Relaxed structures from a DFT study of these cases:
- As on Ga's site with added H near the interface of Al2O3 on As-terminated In0.5Ga0.5As(001)
- As on Ga's site near the interface of Al2O3 on As-terminated In0.5Ga0.5As(001)

They can include metastable forms and reference structures, such as a clean host or a free molecule. Learned potentials proposed many of the starting structures, and made any amorphous part.

A periodic cell (Al58As57Ga23H4In24O81), relaxed in r2SCAN:
247
Lattice="11.849 0 0 0 11.7451 0 -0.5169 -0.4714 31.2563" pbc="T T T"
As 0.943 0.717 0.223
As 7.954 2.059 0.24
As 4.14 4.676 0.194
As 8.131 7.724 0.252
As 10.656 4.811 0.394
H 5.246 5.701 0.394
As 0.677 6.481 0.493
As 3.484 9.339 0.63
As 9.617 9.683 0.632
In 11.809 2.734 1.56
In 5.804 8.697 1.554
Ga 2.665 11.451 1.606
Ga 8.538 -0.013 1.743
In 5.732 2.913 1.691
Ga 2.63 5.684 1.893
Ga 9.018 5.917 1.854
In 11.703 8.59 1.884
As 4.114 1.285 3.021
As 10.099 1.366 3.108
As 7.406 4.394 3.11
As 4.195 7.153 3.166
As 7.271 10.15 3.2
As 1.425 4.092 3.292
As 1.411 10.107 3.301
As 10.148 7.262 3.512
Ga 8.706 2.807 4.582
In 5.677 11.638 4.637
Ga 2.852 2.713 4.684
In 5.725 5.686 4.685
Ga 2.827 8.603 4.661
In 11.614 11.607 4.665
In 11.731 5.619 4.773
Ga 8.668 8.732 4.764
As 1.469 1.244 6.131
As 7.335 1.344 6.074
As 7.299 7.198 6.148
As 4.149 10.104 6.114
As 4.213 4.157 6.17
As 10.051 4.202 6.172
As 1.469 7.152 6.169
As 10.062 10.164 6.192
Ga 8.678 -0.109 7.581
In 11.697 2.698 7.585
Ga 2.871 5.693 7.574
Ga 8.665 5.718 7.593
In 11.688 8.646 7.611
In 5.743 8.685 7.63
Ga 2.897 11.591 7.64
In 5.704 2.621 7.696
As 1.36 4.328 9.033
As 10.039 1.332 9.069
As 7.305 4.239 9.055
As 4.128 7.194 9.07
As 9.989 7.241 9.052
As 1.444 10.125 9.065
As 7.329 10.188 9.076
As 3.975 1.39 9.183
In 11.653 -0.155 10.479
In 5.676 -0.078 10.462
Ga 8.705 2.837 10.53
In 5.723 5.734 10.511
In 11.554 5.779 10.526
Ga 2.748 8.632 10.556
Ga 8.668 8.732 10.551
As 1.94 3.615 11.356
As 1.37 1.317 12.042
As 7.341 1.371 11.968
As 10.07 4.215 12.049
As 1.347 7.187 12.011
As 7.293 7.22 12.006
As 4.224 10.046 11.954
As 10.08 10.183 12.04
As 4.16 4.334 12.157
Ga 2.877 -0.198 13.314
Ga 8.651 5.713 13.399
Ga 8.737 -0.01 13.458
In -0.196 8.676 13.515
In -0.213 2.77 13.647
In 5.828 2.78 13.564
Ga 2.666 5.762 13.563
In 5.753 8.651 13.591
As 4.132 1.258 14.812
As 1.419 10.286 14.817
As 9.958 7.152 14.872
As 7.41 10.281 14.885
As 7.294 4.437 15.05
As 4.001 7.192 14.99
As 10.068 1.34 15.171
As 1.367 4.262 15.152
Ga 8.778 8.795 16.315
Ga 2.836 8.921 16.318
In 5.636 -0.189 16.379
Ga 2.763 2.553 16.421
Ga 8.669 2.954 16.479
In 11.512 5.804 16.492
In -0.108 -0.205 16.622
In 5.504 5.743 16.59
As 0.745 7.998 17.51
As 6.584 7.992 17.521
H 8.419 0.356 17.746
As 2.108 0.604 17.785
As 7.305 1.386 17.781
As 4.558 3.529 17.753
As 10.631 9.484 17.928
As 4.68 9.636 17.898
As 9.978 4.521 18.247
H 1.065 7.707 18.963
Al 3.005 3.967 19.438
O 9.602 -0.226 19.744
O 1.403 4.681 19.747
O 6.877 5.907 19.823
Al -0.17 3.764 19.861
Al 6.921 7.856 19.913
O -0.005 1.978 19.966
Al 8.631 5.72 19.975
Al 1.574 1.077 20.084
Al 7.462 1.762 20.207
O 6.945 9.626 20.193
O 4.511 0.372 20.318
O 8.775 7.495 20.4
Al 10.402 1.066 20.5
O 9.134 2.35 20.522
Al 8.33 10.684 20.521
O 2.743 2.516 20.646
O 3.819 5.177 20.557
Al 5.617 10.832 20.605
O 6.092 2.816 20.709
Al 4.495 1.983 20.768
O 7.12 0.18 20.949
Al 5.474 5.759 20.875
Al 2.128 5.857 21.037
O 5.454 7.527 21.084
O 1.146 -0.102 21.282
O 2.634 7.534 21.401
O 11.143 3.885 21.587
O 8.738 4.972 21.605
O 0.384 6.407 21.594
Al 9.851 8.257 21.656
O -0.3 8.91 21.839
O 9.134 9.882 21.879
Al 9.338 3.339 22.018
Al 4.143 8.332 22.006
O 4.734 10.048 22.007
O 10.502 0.753 22.279
O 6.238 5.145 22.406
Al 1.083 7.868 22.386
Al 0.66 10.418 22.369
O 4.411 2.673 22.5
Al 6.178 3.345 22.463
O 1.985 4.78 22.499
O 7.795 2.562 22.639
Al 0.183 5.008 22.627
Al 2.712 3.218 22.752
Al 7.926 5.915 22.922
O 9.298 7.173 22.985
O 1.94 9.41 23.03
Al 9.743 10.86 23.218
Al 11.413 1.855 23.341
O 1.241 2.433 23.307
Al 4.8 10.986 23.571
O 5.894 0.755 23.74
O 10.102 3.013 23.676
O 4.107 7.724 23.71
O 11.418 10.741 23.817
O 8.476 0.032 24.006
Al 7.475 1.489 24.012
O 3.537 0.521 24.111
O 1.238 7.307 24.084
O 7.099 7.08 24.216
O 6.119 3.157 24.31
O -0.402 5.18 24.315
Al 4.639 1.946 24.432
O 8.313 4.865 24.384
O 6.142 10.016 24.362
O 9.068 9.449 24.526
O 3.227 3.305 24.615
Al 8.821 7.727 24.62
Al 2.589 8.574 24.559
Al 5.402 7.19 24.774
O 3.775 9.973 24.842
Al 9.96 4.307 24.904
O -0.032 1.405 25.018
Al 7.723 10.455 24.956
Al 6.685 4.626 25.111
Al 1.528 2.393 25.211
O 5.126 5.485 25.263
Al 0.826 6.087 25.317
Al -0.125 -0.286 25.401
Al 3.027 -0.295 25.666
O 7.902 1.665 25.806
Al 3.612 4.619 25.807
O 2.486 5.902 25.932
O 1.364 10.738 25.929
O 9.582 6.965 25.952
Al 5.328 9.851 25.984
O 0.984 3.69 26.236
O 2.464 1.303 26.279
O 4.947 1.97 26.257
O 5.337 8.092 26.307
O 2.249 8.436 26.318
O 9.864 3.457 26.448
O 10.32 0.032 26.479
Al 9.534 1.664 26.597
O 7.119 10.254 26.591
Al 6.561 2.322 26.769
O 6.825 4.086 26.755
O 0.308 6.707 26.901
O 4.423 11.113 26.872
Al 10.596 7.544 27.241
O 11.156 9.243 27.26
Al 1.15 9.551 27.339
O 3.52 3.852 27.446
Al 3.507 2.032 27.535
Al 2.156 6.977 27.473
Al 1.112 3.654 27.975
Al 5.218 7.614 28.04
Al 10.633 10.815 27.989
O 3.848 6.52 28.242
Al 9.702 3.701 28.306
Al 6.767 4.842 28.348
Al 7.701 10.009 28.255
O 9.388 1.924 28.368
O 6.906 2.014 28.433
O 6.602 6.578 28.417
O 8.421 8.455 28.359
O 0.475 11.125 28.367
O 1.86 2.127 28.614
Al 4.759 11.212 28.64
O 11.363 4.098 28.68
O 1.694 5.291 28.694
O 1.782 8.438 28.658
O 9.058 11.105 28.72
O 8.475 4.907 28.758
O 10.354 6.751 28.832
O 4.713 9.153 28.773
O 4.462 1.332 28.897
Al 3.63 4.885 28.973
O 6.554 11.162 29.007
Al 8.453 6.853 29.093
Al 8.008 0.796 29.209
O 5.434 4.093 29.213
O 2.983 11.03 29.176
Al 1.561 0.452 29.347
Al -0.074 5.726 29.346
Al 3.071 9.267 29.581
Al 5.674 2.35 29.707
H 9.536 9.406 30.461

A periodic cell (Al58As57Ga23H4In24O81), relaxed in r2SCAN:
247
Lattice="11.849 0 0 0 11.7451 0 -0.5169 -0.4714 31.2563" pbc="T T T"
As 0.916 0.753 0.211
As 7.934 2.081 0.238
As 4.124 4.716 0.199
As 8.103 7.753 0.248
As 10.636 4.845 0.396
H 5.232 5.74 0.396
As 0.659 6.511 0.497
As 3.454 9.363 0.63
As 9.588 9.712 0.636
In 11.794 2.77 1.563
In 5.778 8.732 1.553
Ga 2.635 11.481 1.591
Ga 8.51 0.015 1.744
In 5.707 2.951 1.682
Ga 2.61 5.72 1.903
Ga 8.989 5.951 1.851
In 11.679 8.624 1.886
As 4.093 1.311 3.003
As 10.066 1.402 3.104
As 7.369 4.431 3.106
As 4.171 7.203 3.175
As 7.24 10.184 3.206
As 1.408 4.121 3.301
As 1.382 10.157 3.294
As 10.118 7.297 3.506
In 5.645 -0.065 4.635
Ga 8.673 2.849 4.574
Ga 2.844 2.722 4.676
In 5.69 5.723 4.69
Ga 2.791 8.659 4.661
In 11.573 11.643 4.661
In 11.703 5.658 4.772
Ga 8.635 8.761 4.764
As 1.378 1.331 6.124
As 7.302 1.378 6.085
As 10.005 4.239 6.149
As 1.438 7.213 6.143
As 4.117 10.168 6.14
As 4.122 4.236 6.163
As 7.262 7.238 6.153
As 10.025 10.199 6.189
Ga 8.675 -0.064 7.596
In 5.754 2.84 7.624
In -0.122 2.91 7.638
Ga 2.658 5.671 7.624
Ga 8.668 5.77 7.582
In 5.694 8.7 7.648
In 11.644 8.661 7.596
Ga 2.685 11.578 7.579
As 4.191 1.232 9.037
As 10.08 1.373 9.03
As 4.093 7.159 9.038
As 7.356 4.284 9.096
As 10.05 7.191 9.077
As 1.416 10.095 9.093
As 7.378 10.142 9.061
As 1.56 4.151 9.16
In -0.149 5.635 10.403
In 11.648 -0.14 10.47
Ga 8.74 2.797 10.537
In 5.708 5.743 10.51
Ga 2.784 8.589 10.561
Ga 8.718 8.683 10.55
In 5.81 11.539 10.592
As 3.621 1.986 11.348
As 7.362 1.4 12.029
As 10.106 4.235 12.005
As 1.324 7.147 11.975
As 7.304 7.205 12.005
As 4.182 10.031 12.005
As 10.095 10.176 12.036
As 1.369 1.306 12.06
As 4.153 4.295 12.117
Ga 8.68 5.7 13.386
Ga 2.772 11.496 13.393
Ga 8.768 -0.022 13.476
Ga 2.596 5.696 13.508
In -0.196 8.635 13.492
In -0.183 2.848 13.612
In 5.844 2.863 13.626
In 5.758 8.623 13.6
As 4.148 1.23 14.802
As 4.018 7.082 14.938
As 9.967 7.136 14.868
As 1.412 10.167 14.88
As 7.424 10.262 14.888
As 10.151 1.323 15.14
As 7.38 4.429 15.093
As 1.391 4.241 15.175
Ga 2.859 8.804 16.317
Ga 8.787 8.772 16.318
In 5.639 -0.217 16.377
Ga 2.799 2.492 16.428
Ga 8.735 2.913 16.486
In 11.511 5.783 16.49
In 5.537 5.7 16.588
In -0.09 11.491 16.64
As 0.749 7.944 17.547
As 6.589 7.962 17.512
H 8.432 0.308 17.746
As 2.123 0.562 17.8
As 7.333 1.354 17.769
As 4.57 3.501 17.768
As 10.635 9.445 17.95
As 4.677 9.587 17.876
As 9.989 4.505 18.253
H 1.029 7.625 19.003
Al 3.011 3.963 19.439
O 9.619 -0.232 19.742
O 1.41 4.676 19.747
O 6.88 5.9 19.823
Al -0.161 3.76 19.865
Al 6.925 7.853 19.907
O 0.003 1.974 19.965
Al 8.634 5.713 19.973
Al 1.577 1.069 20.087
Al 7.473 1.754 20.197
O 6.95 9.627 20.18
O 4.536 0.37 20.308
O 8.776 7.489 20.399
Al 10.411 1.062 20.502
O 9.141 2.345 20.522
Al 8.344 10.678 20.513
O 2.748 2.508 20.643
O 3.824 5.178 20.553
Al 5.639 10.836 20.623
O 6.107 2.809 20.705
Al 4.505 1.983 20.752
Al 5.478 5.759 20.875
O 7.14 0.176 20.956
Al 2.133 5.857 21.035
O 5.46 7.527 21.083
O 1.147 -0.102 21.291
O 2.64 7.534 21.401
O 11.15 3.88 21.59
O 8.744 4.968 21.604
O 0.389 6.405 21.593
Al 9.855 8.253 21.654
O -0.298 8.907 21.84
O 9.136 9.878 21.877
Al 9.342 3.335 22.018
Al 4.149 8.332 22.006
O 4.742 10.049 22.009
O 10.505 0.752 22.28
O 6.242 5.143 22.404
Al 1.087 7.867 22.385
Al 0.658 10.415 22.373
O 4.417 2.673 22.49
Al 6.184 3.342 22.459
O 1.992 4.779 22.495
O 7.8 2.562 22.643
Al 0.19 5.005 22.627
Al 2.718 3.215 22.747
Al 7.929 5.912 22.919
O 9.297 7.172 22.984
O 1.942 9.409 23.031
Al 9.741 10.857 23.219
Al 11.417 1.856 23.338
O 1.244 2.437 23.305
Al 4.799 10.988 23.574
O 5.895 0.756 23.741
O 10.105 3.012 23.677
O 4.11 7.728 23.71
O 11.415 10.737 23.821
O 8.477 0.032 24.008
Al 7.478 1.489 24.013
O 3.538 0.525 24.11
O 1.241 7.305 24.082
O 7.098 7.078 24.217
O 6.119 3.16 24.308
O -0.402 5.182 24.312
Al 4.641 1.95 24.431
O 8.315 4.866 24.382
O 6.141 10.017 24.364
O 9.064 9.448 24.526
O 3.229 3.309 24.611
Al 8.818 7.726 24.619
Al 2.59 8.575 24.559
Al 5.403 7.195 24.777
O 3.774 9.977 24.843
Al 9.962 4.308 24.902
O -0.027 1.406 25.014
Al 7.721 10.456 24.958
Al 6.684 4.631 25.107
Al 1.528 2.398 25.208
O 5.125 5.489 25.261
Al 0.826 6.087 25.316
Al -0.128 -0.282 25.401
Al 3.025 -0.289 25.666
O 7.9 1.67 25.806
Al 3.612 4.623 25.804
O 2.486 5.907 25.933
O 1.362 10.744 25.93
O 9.578 6.967 25.952
Al 5.325 9.856 25.986
O 0.982 3.697 26.232
O 2.462 1.31 26.277
O 4.944 1.976 26.256
O 5.335 8.097 26.309
O 2.245 8.441 26.317
O 9.862 3.462 26.448
O 10.318 0.04 26.479
Al 9.53 1.67 26.6
O 7.114 10.263 26.592
Al 6.558 2.329 26.766
O 6.822 4.093 26.753
O 0.304 6.712 26.896
O 4.42 11.119 26.873
Al 10.594 7.548 27.237
O 11.151 9.249 27.256
Al 1.145 9.557 27.337
O 3.517 3.861 27.445
Al 3.503 2.041 27.533
Al 2.151 6.983 27.473
Al 1.105 3.664 27.972
Al 5.212 7.622 28.043
Al 10.627 10.82 27.988
O 3.841 6.529 28.243
Al 9.695 3.71 28.305
Al 6.759 4.849 28.347
Al 7.694 10.019 28.257
O 9.382 1.934 28.371
O 6.901 2.022 28.429
O 6.595 6.585 28.416
O 8.413 8.465 28.36
O 0.469 11.13 28.366
O 1.854 2.137 28.609
Al 4.752 11.221 28.641
O 11.357 4.106 28.681
O 1.686 5.3 28.693
O 1.775 8.445 28.656
O 9.052 11.116 28.719
O 8.467 4.916 28.757
O 10.347 6.759 28.83
O 4.704 9.161 28.775
O 4.456 1.341 28.896
Al 3.622 4.894 28.973
O 6.548 11.171 29.01
Al 8.444 6.863 29.091
Al 8.002 0.807 29.21
O 5.426 4.101 29.214
O 2.975 11.041 29.174
Al 1.551 0.464 29.342
Al -0.083 5.734 29.352
Al 3.059 9.279 29.58
Al 5.67 2.357 29.703
H 9.498 9.445 30.464

A periodic cell (Al58As57Ga23H4In24O81, charge +2), relaxed in r2SCAN:
247
Lattice="11.849 0 0 0 11.7451 0 -0.5169 -0.4714 31.2563" pbc="T T T"
As 0.919 0.717 0.234
As 4.146 4.726 0.224
As 7.949 2.066 0.251
As 8.113 7.732 0.269
As 10.641 4.832 0.413
H 5.253 5.752 0.419
As 0.664 6.493 0.491
As 3.464 9.338 0.641
As 9.593 9.696 0.646
In 5.798 8.723 1.539
In 11.799 2.748 1.552
Ga 2.65 11.456 1.597
Ga 8.511 0.001 1.737
In 5.727 2.948 1.668
Ga 2.619 5.724 1.9
Ga 9.008 5.94 1.87
In 11.696 8.606 1.864
As 4.11 1.304 2.998
As 10.072 1.383 3.111
As 7.394 4.41 3.12
As 4.181 7.205 3.189
As 7.248 10.169 3.213
As 1.416 4.11 3.288
As 1.394 10.117 3.308
As 10.143 7.294 3.516
Ga 2.851 2.717 4.64
Ga 8.689 2.827 4.576
In 11.57 11.602 4.638
In 5.65 11.667 4.618
In 11.722 5.639 4.749
In 5.724 5.728 4.668
Ga 2.805 8.634 4.683
Ga 8.651 8.753 4.754
As 1.413 1.288 6.094
As 7.31 1.35 6.086
As 4.176 4.196 6.137
As 10.034 4.238 6.161
As 1.45 7.156 6.183
As 7.289 7.228 6.156
As 4.128 10.17 6.155
As 10.035 10.177 6.201
Ga 8.659 -0.098 7.586
In 11.65 2.72 7.558
In 5.791 2.822 7.62
Ga 2.864 5.707 7.571
Ga 8.681 5.762 7.582
In 11.657 8.646 7.593
In 5.724 8.706 7.625
Ga 2.688 11.564 7.59
As 4.148 1.299 9.093
As 10.041 1.324 9.06
As 1.4 4.26 9.056
As 7.353 4.297 9.091
As 4.138 7.185 9.062
As 10.045 7.199 9.074
As 1.4 10.105 9.094
As 7.32 10.19 9.076
As 2.772 2.797 10.54
Ga 8.724 2.816 10.511
In 5.732 5.756 10.53
Ga 2.767 8.61 10.532
Ga 8.684 8.709 10.539
In 11.623 11.58 10.497
In 11.592 5.716 10.582
In 5.781 -0.149 10.655
As 1.371 1.363 12.001
As 7.385 1.411 12.017
As 10.056 4.2 12.044
As 1.351 7.178 11.99
As 7.307 7.223 12.013
As 4.19 10.021 11.976
As 10.065 10.166 12.041
As 4.128 4.251 12.061
Ga 2.858 -0.187 13.31
Ga 8.652 5.707 13.412
Ga 8.761 -0.02 13.49
Ga 2.594 5.686 13.502
In -0.213 8.648 13.503
In -0.204 2.844 13.641
In 5.827 2.794 13.595
In 5.767 8.642 13.61
As 4.139 1.241 14.797
As 1.394 10.272 14.765
As 4.011 7.1 14.886
As 9.96 7.137 14.87
As 7.41 10.285 14.893
As 10.113 1.338 15.144
As 7.311 4.432 15.053
As 1.377 4.255 15.16
Ga 2.841 8.873 16.208
Ga 8.768 8.779 16.312
In 5.63 -0.196 16.402
Ga 2.78 2.515 16.423
Ga 8.687 2.938 16.495
In 11.504 5.795 16.508
In -0.101 -0.23 16.613
In 5.495 5.728 16.578
As 0.759 7.992 17.459
As 6.573 7.971 17.494
As 4.561 3.535 17.717
H 8.423 0.334 17.751
As 2.119 0.55 17.751
As 7.313 1.37 17.796
As 4.633 9.577 17.814
As 10.636 9.466 17.905
As 9.98 4.506 18.245
H 1.126 7.738 18.907
Al 3.018 3.959 19.427
O 9.628 -0.237 19.727
O 1.412 4.673 19.739
O 6.87 5.913 19.809
O 0.003 1.969 19.936
Al -0.154 3.754 19.865
Al 6.913 7.863 19.903
Al 1.576 1.059 20.049
Al 8.622 5.724 19.974
Al 7.462 1.764 20.247
O 6.941 9.644 20.159
O 4.561 0.343 20.301
O 8.772 7.5 20.386
Al 10.413 1.062 20.495
O 9.142 2.348 20.514
O 2.765 2.47 20.526
O 3.823 5.171 20.543
Al 8.356 10.677 20.506
O 6.063 2.795 20.714
Al 5.672 10.847 20.692
Al 4.475 1.944 20.79
Al 5.47 5.767 20.871
O 7.167 0.175 20.993
Al 2.134 5.848 21.033
O 5.453 7.538 21.076
O 1.151 -0.112 21.257
O 2.64 7.525 21.403
O 11.151 3.875 21.586
O 8.736 4.971 21.596
O 0.388 6.4 21.589
Al 9.856 8.247 21.654
O -0.296 8.903 21.831
O 9.137 9.872 21.869
Al 9.338 3.337 22.013
Al 4.142 8.33 22.017
O 4.752 10.045 22.037
O 10.511 0.758 22.272
O 6.231 5.144 22.396
Al 1.087 7.863 22.385
Al 0.665 10.415 22.357
O 4.37 2.67 22.501
Al 6.156 3.345 22.462
O 1.987 4.781 22.502
O 7.781 2.562 22.619
Al 0.181 5.008 22.629
Al 2.718 3.254 22.867
Al 7.919 5.91 22.921
O 9.294 7.166 22.981
O 1.947 9.406 23.025
Al 9.74 10.847 23.217
Al 11.408 1.856 23.348
O 1.242 2.436 23.346
Al 4.795 10.982 23.601
O 5.89 0.76 23.726
O 10.093 3.014 23.673
O 4.108 7.723 23.719
O 11.42 10.737 23.806
O 8.479 0.03 24.002
Al 7.478 1.485 23.998
O 3.538 0.519 24.138
O 1.234 7.306 24.088
O 7.096 7.08 24.214
O 6.105 3.16 24.306
O -0.401 5.176 24.321
O 8.305 4.861 24.382
O 6.143 10.028 24.387
Al 4.644 1.936 24.455
O 9.067 9.448 24.523
Al 8.818 7.725 24.617
Al 2.586 8.573 24.563
O 3.235 3.311 24.658
Al 5.404 7.194 24.785
Al 9.954 4.309 24.903
O 3.772 9.968 24.86
O -0.06 1.398 25.032
Al 7.73 10.46 24.972
Al 6.68 4.623 25.117
Al 1.499 2.375 25.253
O 5.126 5.49 25.279
Al 0.817 6.094 25.325
Al -0.14 -0.301 25.398
Al 3.02 -0.303 25.687
O 7.903 1.665 25.796
Al 3.619 4.629 25.839
O 2.475 5.896 25.947
O 1.352 10.736 25.938
O 9.579 6.964 25.951
Al 5.332 9.851 26.005
O 2.456 1.295 26.304
O 4.951 1.958 26.272
O 0.969 3.675 26.271
O 5.341 8.092 26.323
O 2.237 8.432 26.323
O 9.859 3.457 26.445
O 10.307 0.013 26.482
Al 9.541 1.659 26.585
O 7.124 10.26 26.608
Al 6.568 2.315 26.77
O 6.819 4.08 26.761
O 0.301 6.696 26.923
O 4.417 11.105 26.894
Al 10.588 7.541 27.244
O 11.149 9.237 27.268
Al 1.14 9.545 27.344
Al 3.508 2.029 27.55
O 3.527 3.848 27.467
Al 2.156 6.979 27.477
Al 1.1 3.642 28.005
Al 10.628 10.81 27.994
Al 5.218 7.611 28.053
Al 9.695 3.698 28.293
O 3.843 6.518 28.251
Al 7.697 10.01 28.272
O 9.388 1.919 28.361
O 6.911 2.013 28.437
Al 6.76 4.831 28.358
O 6.596 6.567 28.434
O 8.404 8.453 28.383
O 0.469 11.117 28.382
O 1.859 2.122 28.642
O 11.349 4.097 28.701
O 1.692 5.277 28.718
O 1.778 8.434 28.666
O 9.06 11.101 28.741
Al 4.758 11.209 28.659
O 8.469 4.898 28.769
O 10.34 6.75 28.838
O 4.712 9.147 28.796
O 4.46 1.328 28.913
Al 3.621 4.886 28.986
O 6.554 11.166 29.028
Al 8.441 6.843 29.091
Al 8.015 0.797 29.205
O 5.43 4.086 29.237
O 2.982 11.029 29.203
Al -0.077 5.735 29.33
Al 1.556 0.445 29.354
Al 3.064 9.264 29.586
Al 5.679 2.342 29.701
H 9.486 9.431 30.472

A periodic cell (Al58As57Ga23H4In24O81, charge +2), relaxed in r2SCAN:
247
Lattice="11.849 0 0 0 11.7451 0 -0.5169 -0.4714 31.2563" pbc="T T T"
As 0.901 0.674 0.231
As 4.12 4.655 0.209
As 7.945 2.041 0.263
As 8.1 7.699 0.269
As 10.601 4.768 0.41
H 5.213 5.688 0.439
As 0.628 6.428 0.498
As 3.445 9.29 0.64
As 9.581 9.66 0.651
In 5.775 8.67 1.542
In 11.754 2.687 1.561
Ga 2.63 11.406 1.6
In 5.707 2.889 1.677
Ga 8.495 11.706 1.744
Ga 2.581 5.632 1.887
Ga 8.981 5.889 1.872
In 11.674 8.552 1.867
As 4.085 1.253 3.009
As 10.028 1.344 3.144
As 7.362 4.356 3.136
As 4.15 7.106 3.161
As 7.226 10.125 3.207
As 1.385 4.029 3.293
As 1.372 10.068 3.302
As 10.121 7.241 3.517
Ga 8.632 2.781 4.626
Ga 2.78 8.543 4.633
In 5.638 11.622 4.623
In 11.566 11.574 4.638
Ga 2.81 2.64 4.666
In 5.674 5.645 4.687
In 11.686 5.563 4.738
Ga 8.621 8.704 4.743
As 1.408 1.204 6.143
As 1.426 7.086 6.145
As 7.26 7.161 6.133
As 4.125 10.045 6.074
As 7.22 1.323 6.167
As 4.116 4.126 6.183
As 10.019 4.174 6.188
As 10.006 10.152 6.165
In 11.587 8.552 7.513
Ga 2.699 11.361 7.539
Ga 8.668 -0.115 7.578
In 11.683 2.705 7.608
Ga 2.836 5.691 7.592
Ga 8.62 5.688 7.574
In 5.729 8.661 7.605
In 5.614 2.725 7.765
As 9.942 7.208 9.035
As 1.366 9.927 9.02
As 7.369 10.131 9.034
As 10.051 1.309 9.073
As 7.285 4.231 9.107
As 1.364 4.32 9.104
As 4.144 7.163 9.05
As 3.979 0.967 9.176
In -0.099 11.576 10.395
Ga 8.687 2.774 10.516
In 5.739 5.776 10.542
In 11.552 5.82 10.494
Ga 2.761 8.544 10.537
Ga 8.727 8.752 10.551
In 5.816 11.471 10.588
As 2.299 1.114 11.035
As 1.988 3.46 11.35
As 7.317 1.393 11.992
As 10.01 4.277 11.964
As 1.329 7.179 12.019
As 7.339 7.252 12.007
As 4.286 9.883 11.966
As 10.148 10.251 12.017
As 4.121 4.406 12.16
Ga 3.029 -0.189 13.171
Ga 8.777 0.031 13.438
Ga 8.657 5.755 13.422
In -0.18 8.714 13.512
In 5.812 2.854 13.575
Ga 2.688 5.836 13.581
In 5.84 8.619 13.667
In 11.502 3.18 13.766
As 1.452 10.4 14.67
As 4.148 1.275 14.761
As 9.992 7.184 14.873
As 7.464 10.328 14.877
As 4.02 7.233 15.002
As 10.123 1.408 15.102
As 7.306 4.481 15.051
As 1.447 4.351 15.213
Ga 2.874 9.048 16.225
Ga 8.804 8.832 16.315
In 5.68 -0.138 16.365
Ga 2.8 2.523 16.425
In -0.061 -0.148 16.543
Ga 8.697 3.007 16.492
In 5.507 5.782 16.611
In 11.537 5.886 16.553
As 0.799 8.114 17.437
As 6.604 8.033 17.506
H 8.459 0.389 17.74
As 4.579 3.561 17.71
As 2.138 0.57 17.754
As 7.346 1.422 17.784
As 4.687 9.684 17.843
As 10.67 9.571 17.872
As 10.006 4.551 18.25
H 1.178 7.887 18.886
Al 3.031 3.973 19.424
O 9.622 -0.213 19.735
O 1.425 4.69 19.737
O 6.886 5.932 19.81
O 0.012 1.985 19.932
Al -0.141 3.771 19.87
Al 6.929 7.879 19.913
Al 8.638 5.744 19.983
Al 1.586 1.075 20.052
Al 7.469 1.787 20.244
O 6.953 9.652 20.184
O 4.543 0.36 20.318
O 8.789 7.519 20.39
Al 10.419 1.081 20.497
O 9.149 2.371 20.514
O 2.772 2.488 20.519
O 3.836 5.184 20.541
Al 8.354 10.699 20.518
O 6.065 2.811 20.716
Al 5.66 10.854 20.668
Al 4.477 1.96 20.802
Al 5.483 5.778 20.871
O 7.154 0.197 20.971
Al 2.145 5.86 21.036
O 5.462 7.548 21.076
O 1.155 -0.097 21.256
O 2.648 7.537 21.4
O 11.163 3.887 21.591
O 8.747 4.987 21.605
O 0.397 6.411 21.59
Al 9.862 8.265 21.665
O -0.288 8.916 21.828
O 9.147 9.892 21.875
Al 9.346 3.352 22.02
Al 4.151 8.34 22.018
O 4.754 10.055 22.031
O 10.517 0.777 22.274
O 6.24 5.156 22.398
Al 1.095 7.876 22.381
Al 0.672 10.428 22.356
O 4.373 2.688 22.507
Al 6.162 3.358 22.466
O 1.998 4.797 22.507
O 7.788 2.574 22.621
Al 0.19 5.022 22.635
Al 2.725 3.273 22.884
Al 7.926 5.922 22.931
O 9.3 7.181 22.987
O 1.954 9.418 23.023
Al 9.748 10.866 23.22
Al 11.416 1.872 23.352
O 1.249 2.453 23.351
Al 4.802 10.993 23.595
O 5.895 0.772 23.722
O 10.101 3.029 23.679
O 4.114 7.729 23.719
O 11.427 10.748 23.805
O 8.483 0.044 24.004
Al 7.481 1.498 24.002
O 3.544 0.527 24.14
O 1.239 7.321 24.085
O 7.101 7.093 24.219
O 6.112 3.167 24.309
O -0.393 5.187 24.327
O 8.309 4.87 24.391
O 6.149 10.042 24.386
Al 4.65 1.943 24.46
O 9.075 9.461 24.528
Al 8.823 7.739 24.624
Al 2.592 8.584 24.563
O 3.242 3.317 24.668
Al 5.408 7.2 24.788
Al 9.961 4.32 24.914
O 3.779 9.975 24.858
O -0.051 1.401 25.03
Al 7.735 10.472 24.973
Al 6.685 4.626 25.127
Al 1.504 2.378 25.261
O 5.132 5.496 25.284
Al 0.819 6.116 25.326
Al -0.133 -0.296 25.4
Al 3.026 -0.3 25.688
O 7.905 1.669 25.803
Al 3.624 4.636 25.848
O 2.472 5.897 25.948
O 1.359 10.735 25.933
O 9.584 6.97 25.953
Al 5.337 9.857 26.003
O 2.461 1.295 26.309
O 4.957 1.956 26.276
O 0.971 3.667 26.283
O 5.343 8.099 26.324
O 2.244 8.433 26.322
O 10.315 0.021 26.485
O 9.861 3.462 26.453
Al 9.542 1.663 26.593
O 7.13 10.262 26.608
Al 6.571 2.314 26.783
O 6.819 4.079 26.769
O 0.303 6.706 26.926
O 4.417 11.102 26.9
Al 10.586 7.549 27.252
O 11.154 9.244 27.27
Al 1.145 9.547 27.343
O 3.533 3.848 27.472
Al 2.158 6.979 27.482
Al 3.512 2.028 27.555
Al 1.102 3.638 28.015
Al 10.636 10.817 27.998
Al 5.219 7.612 28.054
Al 9.697 3.697 28.306
O 3.846 6.515 28.252
Al 7.706 10.008 28.271
O 9.389 1.918 28.368
Al 6.761 4.833 28.364
O 6.599 6.57 28.429
O 8.416 8.45 28.379
O 0.481 11.121 28.377
O 6.912 2.015 28.45
O 1.864 2.119 28.651
O 11.352 4.095 28.71
O 1.694 5.282 28.718
O 1.781 8.436 28.665
O 9.065 11.099 28.743
Al 4.761 11.205 28.665
O 8.471 4.902 28.77
O 10.345 6.75 28.843
O 4.714 9.145 28.803
O 4.465 1.325 28.916
Al 3.626 4.883 28.99
O 6.56 11.161 29.027
Al 8.444 6.841 29.093
Al 8.014 0.792 29.213
O 5.434 4.09 29.246
O 2.989 11.026 29.223
Al -0.072 5.734 29.33
Al 1.561 0.441 29.365
Al 3.067 9.257 29.593
Al 5.675 2.344 29.714
H 9.476 9.396 30.476
